Relaxed structures: R-3m LaCuO2(01-12) on I41/a CaZnF4(101)

4 cells of LaCuO2(01-12) on 3 of CaZnF4(101), with [4-3-11] along [1-3-1]; the film is strained by +2.5% and +0.0% in the plane and −1.1% along its normal. The learned potential PET-MAD placed the film on the substrate, for up to three pairs of terminations. DFT then relaxed up to 6 Å on each side of the interface, with the rest of the substrate held and the rest of the film rigid, and the same atoms of each slab alone.

The interface (24 Ca, 24 Cu, 96 F, 24 La, 48 O and 24 Zn atoms), relaxed in r2SCAN+rVV10:
240
Lattice="7.8591 6.0564 0 -7.8591 6.0564 0 0 0 50.4" pbc="T T F"
F -7.085 6.352 7.399
F -1.846 6.352 7.399
F 3.394 6.352 7.399
Zn -0.205 1.697 8.197
F -1.553 3.233 8.248
F 3.686 3.233 8.248
Zn -2.825 7.754 8.197
Zn 2.415 7.754 8.197
F 1.067 9.29 8.248
F 0.918 3.272 8.465
F -1.702 9.328 8.465
F 3.538 9.328 8.465
Ca -5.749 5.13 8.798
Ca -0.509 5.13 8.798
Ca 4.73 5.13 8.798
F -4.412 6.885 8.927
F 0.827 6.885 8.927
F 6.066 6.885 8.927
F 0.854 0.863 9.957
Ca -2.857 2.659 10.049
Ca 2.382 2.659 10.049
F -1.766 6.92 9.957
F 3.474 6.92 9.957
Ca -0.238 8.715 10.049
F -4.115 4.817 10.621
F 1.125 4.817 10.621
F -1.495 10.873 10.621
F -1.45 4.351 10.846
F 3.789 4.351 10.846
F 1.17 10.407 10.846
Zn -2.894 6.124 11.38
Zn 2.346 6.124 11.38
Zn 7.585 6.124 11.38
F -1.461 1.614 11.587
F -4.08 7.67 11.587
F 1.159 7.67 11.587
F 1.252 2.659 12.046
F -1.368 8.715 12.046
F 3.871 8.715 12.046
Zn -0.093 4.036 12.293
Zn 5.147 4.036 12.293
Zn 2.527 10.092 12.293
F -6.904 6.13 12.872
F -1.665 6.13 12.872
F 3.575 6.13 12.872
F -4.285 5.469 13.189
F 0.955 5.469 13.189
F 6.194 5.469 13.189
Ca -5.239 7.58 13.586
Ca 0 7.58 13.586
Ca 5.239 7.58 13.586
F -1.348 3.498 13.698
F 3.891 3.498 13.698
F 1.271 9.555 13.698
F -3.891 3.144 14.656
F 1.348 3.144 14.656
F -1.271 9.2 14.656
Ca -2.62 5.118 14.767
Ca 2.62 5.118 14.767
Ca 0 11.175 14.767
F -0.955 1.173 15.164
F -3.575 7.23 15.164
F 1.665 7.23 15.164
F -6.194 6.569 15.482
F -0.955 6.568 15.482
F 4.285 6.569 15.482
Zn 0 2.657 15.948
Zn -2.62 8.713 15.948
Zn 2.62 8.713 15.948
F -1.348 3.97 16.377
F 3.891 3.97 16.377
F 1.271 10.026 16.377
F -3.891 4.938 16.7
F 1.348 4.938 16.7
F -1.271 10.995 16.7
Zn -5.239 6.252 17.129
Zn 0 6.252 17.129
Zn 5.239 6.252 17.129
F 0.955 2.34 17.596
F -1.665 8.396 17.596
F 3.575 8.396 17.596
F -1.665 1.679 17.913
F -4.285 7.735 17.913
F 0.955 7.735 17.913
Ca -2.62 3.79 18.31
Ca 2.62 3.79 18.31
Ca 0 9.846 18.31
F -6.588 5.764 18.422
F -1.348 5.764 18.422
F 3.891 5.764 18.422
F -3.891 5.41 19.38
F 1.348 5.41 19.38
F 6.588 5.41 19.38
Ca 0 1.328 19.491
Ca -2.62 7.385 19.491
Ca 2.62 7.385 19.491
F -0.955 3.44 19.888
F 4.285 3.44 19.888
F 1.665 9.496 19.888
F -3.575 2.778 20.206
F 1.665 2.778 20.206
F -0.955 8.835 20.206
Zn 5.193 4.947 20.639
Zn -5.274 4.976 20.643
Zn -0.045 4.959 20.624
F -1.431 6.183 21.106
F 3.922 6.325 21.132
F -6.582 6.297 21.157
F 1.31 7.221 21.328
F -3.922 7.126 21.414
F -1.262 1.216 21.516
Zn 2.562 2.336 21.851
Zn -2.666 2.498 21.875
Zn 0.022 8.563 21.861
F -4.268 4.52 22.242
F -1.628 10.712 22.233
F 0.874 4.635 22.287
F 3.502 3.911 22.441
F 0.91 10.122 22.617
F -1.659 3.93 22.668
Ca 2.495 6.048 22.958
F -1.396 8.003 23.041
Ca -2.649 5.98 23.115
Ca -0.05 0.079 23.181
F 1.201 2.019 23.186
F 3.99 7.995 23.387
F 1.162 7.785 23.826
F -3.913 7.72 24.02
Ca -2.631 9.646 23.957
Ca 2.578 9.698 24.109
Ca 0.057 3.729 24.216
F -1.286 1.819 24.34
F 4.141 5.508 24.32
F -6.111 5.788 24.716
F -1.094 5.743 24.769
F 6.567 5.268 24.906
F 1.507 5.362 24.871
F -3.486 4.645 24.963
Zn 5.052 7.06 25.141
Zn 0.034 7.556 25.415
Zn -5.144 7.377 25.467
F 1.704 2.94 25.687
F -1.556 8.746 25.723
F 1.455 9.212 25.939
O 4.21 6.612 26.768
O -4.186 6.623 26.95
O 0.067 6.585 27.067
O 0.011 0.392 27.295
La 1.969 5.141 27.282
La -2.079 5.324 27.266
La 6.038 5.019 27.42
La -6.003 5.058 27.467
Cu 4.152 8.265 27.485
Cu -0.127 2.136 27.678
Cu -4.007 8.246 27.724
O -0.122 3.938 27.912
O -3.865 3.9 28.073
O 3.92 3.941 28.09
Cu 0.033 8.067 28.115
O -0.018 9.854 28.333
O 1.909 5.522 29.649
O -1.998 5.559 29.654
O -5.853 5.505 29.813
O 5.841 5.518 29.768
Cu 1.865 7.227 30.29
Cu 5.876 7.228 30.35
Cu -1.966 7.265 30.283
La -0.044 4.19 30.389
Cu -5.882 7.228 30.376
La -3.93 4.173 30.467
La 3.893 4.234 30.483
La -0.024 10.367 30.576
O 1.92 2.846 31.049
O -1.964 2.831 31.06
O -2.007 8.89 31.083
O 1.946 8.855 31.081
O -3.959 4.22 32.887
O -0.029 4.22 32.887
O 3.9 4.22 32.887
O -0.029 10.276 32.887
La -1.994 2.88 33.52
La 1.935 2.879 33.52
Cu -3.959 5.908 33.52
Cu -0.029 5.908 33.52
Cu 3.9 5.908 33.52
La -1.994 8.936 33.52
La 1.935 8.936 33.52
Cu -0.029 11.964 33.52
O -0.029 1.539 34.153
O -3.959 7.595 34.153
O -0.029 7.595 34.153
O 3.9 7.595 34.153
O -1.994 3.007 35.943
O 1.936 3.007 35.943
O -1.994 9.063 35.943
O 1.936 9.063 35.943
La -0.029 1.666 36.576
Cu -5.924 4.694 36.576
Cu -1.994 4.694 36.576
Cu 1.935 4.694 36.576
Cu 5.865 4.694 36.576
La -3.959 7.723 36.576
La -0.029 7.723 36.576
La 3.9 7.723 36.576
O -5.924 6.382 37.209
O -1.994 6.382 37.209
O 1.935 6.382 37.209
O 5.865 6.382 37.209
O -0.029 1.728 38.993
O -3.958 7.784 38.993
O -0.029 7.784 38.993
O 3.901 7.784 38.993
Cu -3.956 3.417 39.611
Cu -0.026 3.417 39.611
Cu 3.903 3.417 39.611
La -5.925 6.471 39.633
La -1.995 6.471 39.633
La 1.935 6.471 39.633
La 5.864 6.471 39.633
Cu -0.026 9.474 39.611
O -3.955 5.102 40.253
O -0.026 5.102 40.253
O 3.904 5.102 40.253
O -0.026 11.159 40.253
O -5.92 6.521 42.025
O -1.991 6.521 42.025
O 1.939 6.521 42.025
O 5.869 6.521 42.025
Cu -1.989 2.199 42.501
Cu 1.94 2.199 42.501
Cu -1.989 8.255 42.501
Cu 1.94 8.255 42.501
La -3.957 5.07 42.587
La -0.027 5.07 42.587
La 3.902 5.07 42.587
La -0.027 11.126 42.587
O -1.992 3.898 43.036
O 1.938 3.898 43.036
O -1.992 9.955 43.036
O 1.938 9.955 43.036

The strained slab of R-3m LaCuO2(01-12) alone (24 Cu, 24 La and 48 O atoms), relaxed in r2SCAN+rVV10:
96
Lattice="7.8591 6.0564 0 -7.8591 6.0564 0 0 0 30.24" pbc="T T F"
O -0.051 0.671 7.091
O -3.98 6.727 7.091
O -0.051 6.727 7.09
O 3.879 6.727 7.09
Cu -0.051 2.366 7.635
La -5.946 5.553 7.574
La -2.016 5.553 7.574
La 1.914 5.554 7.574
La 5.843 5.553 7.574
Cu -3.98 8.423 7.635
Cu -0.05 8.423 7.634
Cu 3.879 8.423 7.634
O -3.98 4.093 8.114
O -0.05 4.093 8.114
O 3.879 4.093 8.114
O -0.05 10.149 8.114
O -5.945 5.532 9.908
O -2.016 5.532 9.907
O 1.914 5.532 9.907
O 5.844 5.532 9.907
La -3.98 4.153 10.526
La -0.051 4.153 10.527
La 3.879 4.153 10.527
Cu -5.945 7.216 10.535
Cu -2.016 7.216 10.535
Cu 1.914 7.216 10.535
Cu 5.844 7.216 10.535
La -0.051 10.209 10.527
O -2.015 2.835 11.163
O 1.914 2.836 11.163
O -2.015 8.892 11.163
O 1.914 8.892 11.163
O -3.98 4.258 12.958
O -0.05 4.258 12.958
O 3.879 4.258 12.958
O -0.051 10.314 12.958
La -2.015 2.917 13.591
La 1.914 2.917 13.591
Cu -3.98 5.946 13.591
Cu -0.051 5.946 13.591
Cu 3.879 5.945 13.591
La -2.016 8.974 13.591
La 1.914 8.974 13.591
Cu -0.051 12.002 13.591
O -0.051 1.577 14.224
O -3.98 7.633 14.224
O -0.051 7.633 14.224
O 3.879 7.633 14.224
O -2.015 3.045 16.014
O 1.914 3.045 16.014
O -2.015 9.101 16.014
O 1.914 9.101 16.014
La -0.051 1.704 16.647
Cu -5.945 4.732 16.647
Cu -2.016 4.732 16.647
Cu 1.914 4.732 16.647
Cu 5.844 4.732 16.647
La -3.98 7.761 16.647
La -0.051 7.761 16.647
La 3.879 7.761 16.647
O -5.945 6.42 17.28
O -2.015 6.42 17.28
O 1.914 6.42 17.28
O 5.844 6.42 17.28
O -0.05 1.766 19.063
O -3.98 7.822 19.063
O -0.05 7.822 19.063
O 3.88 7.822 19.063
Cu -3.977 3.455 19.682
Cu -0.048 3.455 19.682
Cu 3.882 3.455 19.682
La -5.946 6.509 19.704
La -2.016 6.509 19.704
La 1.913 6.509 19.704
La 5.843 6.509 19.704
Cu -0.048 9.511 19.682
O -3.976 5.14 20.324
O -0.047 5.14 20.324
O 3.883 5.14 20.324
O -0.047 11.197 20.324
O -5.941 6.559 22.095
O -2.012 6.559 22.095
O 1.918 6.559 22.095
O 5.847 6.559 22.095
Cu -2.011 2.237 22.571
Cu 1.919 2.237 22.571
Cu -2.011 8.293 22.571
Cu 1.919 8.293 22.571
La -3.978 5.108 22.658
La -0.048 5.108 22.658
La 3.881 5.108 22.658
La -0.048 11.164 22.658
O -2.013 3.936 23.107
O 1.917 3.936 23.107
O -2.013 9.993 23.107
O 1.917 9.993 23.107

The interface (24 Ca, 24 Cu, 96 F, 24 La, 48 O and 24 Zn atoms), relaxed in r2SCAN+rVV10:
240
Lattice="7.8591 6.0564 0 -7.8591 6.0564 0 0 0 50.4" pbc="T T F"
F -1.875 4.997 7.369
F 3.365 4.997 7.369
F 0.745 11.053 7.369
Ca -5.676 6.578 7.915
Ca -0.437 6.578 7.915
Ca 4.803 6.578 7.915
F 1.181 2.566 8.104
F -1.439 8.622 8.104
F 3.8 8.622 8.104
F -1.494 2.09 8.299
F -4.114 8.147 8.299
F 1.126 8.147 8.299
Zn -2.777 3.927 8.697
Zn 2.463 3.927 8.697
Zn -0.157 9.983 8.697
F -4.267 5.258 9.006
F 0.973 5.258 9.006
F 6.212 5.258 9.006
Zn -0.189 2.015 9.753
F -6.782 6.523 9.76
F -1.543 6.523 9.76
F 3.697 6.523 9.76
Zn -2.809 8.072 9.753
Zn 2.431 8.072 9.753
F -1.67 3.847 10.31
F 3.569 3.847 10.31
F 0.949 9.904 10.31
F 0.923 3.213 10.796
F -1.697 9.269 10.796
F 3.543 9.269 10.796
F -1.407 1.248 11.103
F -4.027 7.304 11.103
F 1.213 7.304 11.103
Ca -5.267 5.331 11.173
Ca -0.027 5.331 11.173
Ca 5.212 5.331 11.173
Ca -2.622 2.838 12.32
Ca 2.617 2.838 12.32
Ca -0.003 8.894 12.32
F -6.406 6.911 12.352
F -1.166 6.911 12.352
F 4.073 6.911 12.352
F -3.575 4.963 12.713
F 1.665 4.963 12.713
F -0.955 11.02 12.713
F -0.955 4.302 13.03
F 4.285 4.302 13.03
F 1.665 10.358 13.03
Zn 0 0.39 13.497
Zn -2.62 6.447 13.497
Zn 2.62 6.447 13.497
F -1.348 1.704 13.926
F -3.968 7.76 13.926
F 1.271 7.76 13.926
F 1.348 2.672 14.249
F -1.271 8.729 14.249
F 3.968 8.729 14.249
Zn 0 3.985 14.678
Zn -2.62 10.042 14.678
Zn 2.62 10.042 14.678
F -6.904 6.13 15.145
F -1.665 6.13 15.145
F 3.575 6.13 15.145
F -4.285 5.469 15.462
F 0.955 5.469 15.462
F 6.194 5.469 15.462
Ca -5.239 7.58 15.859
Ca 0 7.58 15.859
Ca 5.239 7.58 15.859
F -1.348 3.498 15.971
F 3.891 3.498 15.971
F 1.271 9.555 15.971
F -3.891 3.144 16.928
F 1.348 3.144 16.928
F -1.271 9.2 16.928
Ca -2.62 5.118 17.04
Ca 2.62 5.118 17.04
Ca 0 11.175 17.04
F -0.955 1.173 17.437
F -3.575 7.23 17.437
F 1.665 7.23 17.437
F -6.194 6.569 17.754
F -0.955 6.568 17.754
F 4.285 6.569 17.754
Zn 0 2.657 18.221
Zn -2.62 8.713 18.221
Zn 2.62 8.713 18.221
F -1.348 3.97 18.65
F 3.891 3.97 18.65
F 1.271 10.026 18.65
F -3.891 4.938 18.973
F 1.348 4.938 18.973
F -1.271 10.995 18.973
Zn -5.239 6.252 19.402
Zn 0 6.252 19.402
Zn 5.239 6.252 19.402
F 0.955 2.34 19.869
F -1.665 8.396 19.869
F 3.575 8.396 19.869
F -1.665 1.679 20.186
F -4.285 7.735 20.186
F 0.955 7.735 20.186
F -1.469 5.77 20.522
Ca 0.008 9.854 20.544
Ca -2.641 3.806 20.6
Ca 2.635 3.797 20.575
F -6.628 5.796 20.641
F 3.86 5.774 20.651
F 6.591 5.401 21.628
F 1.412 5.39 21.738
Ca -2.617 7.325 21.747
Ca 2.635 7.392 21.723
Ca 0.026 1.279 21.769
F -3.897 5.38 21.832
F -0.979 3.34 22.12
F 4.279 3.413 22.152
F 1.668 9.578 22.15
F -0.922 8.713 22.322
F -3.627 2.805 22.596
F 1.588 2.915 22.636
Zn 0.16 4.605 23.016
Zn 5.343 4.781 22.99
F -1.164 6.068 23.058
Zn -5.068 4.687 23.285
F 4.098 6.226 23.339
F -6.176 6.393 23.445
F 1.544 7.411 23.69
F -1.116 1.059 23.788
Zn 0.137 8.786 23.902
F -3.509 7.403 23.988
Zn -2.556 2.32 24.135
Zn 2.66 2.26 24.167
F -1.145 10.448 24.255
F -3.833 4.729 24.791
F 0.689 5.019 24.822
F 1.363 10.044 24.756
F -1.435 3.652 24.927
F 3.537 3.907 24.913
Ca -1.931 6.018 25.088
Ca 2.648 6.09 25.095
Ca -7.588 6.023 25.311
F 1.16 2.122 25.407
F -0.583 7.908 25.492
F 4.016 7.96 25.525
O 6.452 5.174 26.911
O -5.938 5.186 27.052
O 2.278 5.193 27.134
O -1.765 5.185 27.157
La 0.259 3.8 27.265
La -3.781 3.862 27.323
La 4.264 3.913 27.481
La 0.239 9.611 27.456
Cu 6.256 6.827 27.589
Cu -5.639 6.827 27.707
Cu 2.234 6.783 27.943
O -1.729 2.5 28.044
Cu -1.847 6.78 27.965
O 2.354 2.53 28.094
O -1.828 8.559 28.226
O 2.266 8.552 28.199
O 0.268 4.126 29.655
O -3.671 4.154 29.701
O 4.186 4.176 29.808
O 0.234 10.147 29.785
Cu 0.276 5.834 30.298
Cu -3.651 5.858 30.319
La -1.704 2.829 30.43
Cu 4.164 5.88 30.398
Cu 0.241 11.867 30.376
La 2.207 2.792 30.459
La 2.24 8.941 30.543
La -1.716 8.886 30.563
O 0.245 1.426 31.07
O -3.681 7.487 31.104
O 0.272 7.464 31.095
O 4.192 7.536 31.099
O -1.706 2.836 32.911
O 2.223 2.836 32.911
O -1.706 8.893 32.911
O 2.223 8.893 32.911
La 0.258 1.496 33.544
Cu -5.636 4.524 33.544
Cu -1.707 4.524 33.544
Cu 2.223 4.524 33.544
La -3.671 7.552 33.544
La 0.258 7.552 33.544
La 4.188 7.552 33.544
Cu -1.707 10.58 33.544
O -5.636 6.212 34.177
O -1.706 6.212 34.177
O 2.223 6.212 34.177
O 6.153 6.212 34.177
O 0.258 1.623 35.967
O -3.671 7.68 35.967
O 0.259 7.68 35.967
O 4.188 7.68 35.967
Cu -3.671 3.311 36.6
Cu 0.258 3.311 36.6
Cu 4.188 3.311 36.6
La -5.636 6.339 36.6
La -1.706 6.339 36.6
La 2.223 6.339 36.6
La 6.153 6.339 36.6
Cu 0.258 9.367 36.6
O -3.671 4.998 37.233
O 0.258 4.998 37.233
O 4.188 4.998 37.233
O 0.258 11.055 37.233
O -5.635 6.401 39.017
O -1.706 6.401 39.017
O 2.224 6.401 39.017
O 6.153 6.401 39.017
Cu -1.704 2.034 39.635
Cu 2.226 2.034 39.635
Cu -1.704 8.09 39.635
Cu 2.226 8.09 39.635
La -3.672 5.088 39.657
La 0.257 5.088 39.657
La 4.187 5.088 39.657
La 0.257 11.144 39.657
O -1.703 3.719 40.277
O 2.227 3.719 40.277
O -1.703 9.775 40.277
O 2.227 9.775 40.277
O -3.668 5.138 42.048
O 0.262 5.138 42.048
O 4.191 5.138 42.048
O 0.262 11.194 42.048
Cu 0.263 0.815 42.524
Cu -3.666 6.872 42.524
Cu 0.263 6.871 42.524
Cu 4.193 6.872 42.524
La -1.704 3.686 42.611
La 2.225 3.686 42.611
La -1.704 9.743 42.611
La 2.225 9.743 42.611
O 0.261 2.515 43.06
O -3.669 8.571 43.06
O 0.261 8.571 43.06
O 4.19 8.571 43.06
